Relaxed structures: Sc3Fe7Ga2

One point defect at a time was put into Sc3Fe7Ga2: Sc vacancy (20-fold site); Fe vacancy (7-fold site). The perfect cell has 36 atoms. Its lattice was held, and the atoms relaxed.

Sc3Fe7Ga2 (C2/m), spin-polarized, relaxed in r2SCAN:
{"group": "C2/m", "cell": {"a": 8.728, "b": 5.039, "c": 8.505, "beta": 110.0}, "sites": [["Fe", "2d", 0, 0.5, 0.5], ["Fe", "4i", 0.0848, 0.5, 0.2536], ["Fe", "8j", 0.1655, 0.2496, 0.7464], ["Ga", "4i", 0.1672, 0.5, 0.0014], ["Sc", "2a", 0, 0, 0], ["Sc", "4i", 0.1417, 0, 0.425]]}

Sc3Fe7Ga2 (C2/m), spin-polarized, relaxed in PBEsol:
{"group": "C2/m", "cell": {"a": 8.534, "b": 4.927, "c": 8.292, "beta": 110.06}, "sites": [["Fe", "2d", 0, 0.5, 0.5], ["Fe", "4i", 0.0869, 0.5, 0.2559], ["Fe", "8j", 0.1655, 0.2476, 0.7441], ["Ga", "4i", 0.1661, 0.5, 0.9985], ["Sc", "2a", 0, 0, 0], ["Sc", "4i", 0.1413, 0, 0.4237]]}

A neutral Sc vacancy (20-fold site) in Sc3Fe7Ga2 (C2/m), 36-atom cell, spin-polarized, relaxed in r2SCAN:
{"group": "C2/m", "cell": {"a": 8.728, "b": 15.117, "c": 8.505, "beta": 110.0}, "sites": [["Fe", "2d", 0, 0.5, 0.5], ["Fe", "4h", 0, 0.1677, 0.5], ["Fe", "4i", 0.084, 0.5, 0.2505], ["Fe", "8j", 0.0854, 0.168, 0.2568], ["Fe", "8j", 0.1627, 0.4162, 0.7434], ["Fe", "8j", 0.1657, 0.0841, 0.7424], ["Fe", "8j", 0.1669, 0.2505, 0.7501], ["Ga", "4i", 0.1791, 0.5, 0.0016], ["Ga", "8j", 0.1612, 0.1606, 0.001], ["Sc", "4g", 0, 0.3333, 0], ["Sc", "4i", 0.1419, 0, 0.4252], ["Sc", "8j", 0.1413, 0.3333, 0.4242]]}

A neutral Sc vacancy (20-fold site) in Sc3Fe7Ga2 (C2/m), 36-atom cell, spin-polarized, relaxed in PBEsol:
{"group": "C2/m", "cell": {"a": 8.534, "b": 14.781, "c": 8.292, "beta": 110.06}, "sites": [["Fe", "2d", 0, 0.5, 0.5], ["Fe", "4h", 0, 0.1666, 0.5], ["Fe", "4i", 0.0861, 0.5, 0.2522], ["Fe", "8j", 0.0894, 0.1705, 0.2605], ["Fe", "8j", 0.1591, 0.414, 0.7396], ["Fe", "8j", 0.1674, 0.251, 0.7504], ["Fe", "8j", 0.1695, 0.0838, 0.7372], ["Ga", "4i", 0.1813, 0.5, 0.9987], ["Ga", "8j", 0.1574, 0.1575, 0.9973], ["Sc", "4g", 0, 0.3327, 0], ["Sc", "4i", 0.1357, 0, 0.4097], ["Sc", "8j", 0.1421, 0.3337, 0.4251]]}

A neutral Fe vacancy (7-fold site) in Sc3Fe7Ga2 (C2/m), 36-atom cell, spin-polarized, relaxed in r2SCAN:
35
Lattice="0 2.9093 -7.992 7.5585 -4.3639 0 -7.5585 -4.3639 0" pbc="T T T"
Ga -2.498 -4.365 -7.978
Ga 0.018 -0.018 -7.977
Sc 7.53 -1.505 -7.836
Sc 2.552 -1.414 -7.807
Fe -3.772 -3.636 -5.953
Fe -1.259 -3.625 -5.978
Fe 1.262 -3.628 -5.996
Fe 3.759 -3.641 -5.978
Fe -0.001 -1.46 -5.971
Fe -5.05 -1.428 -5.957
Fe 5.028 -1.448 -5.965
Fe -1.267 0.717 -5.966
Fe 1.242 0.727 -5.94
Sc -0.026 -5.801 -4.642
Sc 2.516 -1.457 -4.569
Sc -2.521 -1.449 -4.604
Fe -5.016 -2.917 -4.013
Fe 0.006 -2.919 -4.008
Fe 5.046 -2.91 -4.007
Sc -2.509 -4.365 -3.407
Sc 2.523 -4.361 -3.418
Sc -0.004 -0.008 -3.419
Fe -1.283 -6.541 -2.046
Fe -4.981 -4.382 -2.046
Fe -0.014 -4.35 -2.047
Fe 5.039 -4.363 -2.029
Fe -3.737 -2.221 -2.049
Fe -1.255 -2.163 -2.022
Fe 1.261 -2.183 -2.027
Fe 3.766 -2.192 -2.01
Ga 2.462 -7.246 -0.061
Ga 0.053 -5.847 -0.071
Ga -5.056 -5.796 -0.001
Ga 5.016 -5.819 -0.011
Sc -2.517 -4.362 -0.003

A neutral Fe vacancy (7-fold site) in Sc3Fe7Ga2 (C2/m), 36-atom cell, spin-polarized, relaxed in PBEsol:
35
Lattice="0 2.8445 -7.7892 7.3903 -4.2668 0 -7.3903 -4.2668 0" pbc="T T T"
Ga 4.896 -2.854 -7.784
Ga -4.942 -2.814 -7.774
Sc -2.448 -1.428 -7.758
Sc 7.348 -1.467 -7.651
Sc 2.491 -1.372 -7.638
Fe 1.242 -3.564 -5.856
Fe -3.688 -3.553 -5.79
Fe -1.225 -3.554 -5.82
Fe 3.671 -3.575 -5.808
Fe -4.932 -1.393 -5.79
Fe 0.012 -1.418 -5.808
Fe 4.919 -1.418 -5.806
Fe -1.22 0.7 -5.8
Fe 1.215 0.712 -5.777
Sc -0.014 -5.68 -4.492
Sc -2.45 -1.407 -4.49
Sc 2.456 -1.443 -4.465
Fe -4.872 -2.874 -3.872
Fe 4.922 -2.851 -3.901
Fe 0.009 -2.846 -3.907
Sc -2.445 -4.272 -3.332
Sc 2.446 -4.303 -3.25
Sc 0.018 0.031 -3.249
Fe -1.286 -6.336 -2.008
Fe -4.86 -4.289 -2.038
Fe 4.924 -4.277 -2
Fe -0.08 -4.25 -2.013
Fe -3.642 -2.181 -2.039
Fe -1.251 -2.124 -1.986
Fe 1.239 -2.125 -2.002
Fe 3.675 -2.118 -1.985
Ga 2.418 -7.092 -0.108
Ga 0.062 -5.72 -0.091
Ga -2.454 -7.107 -0.009
Ga 0.016 -2.858 -0.011
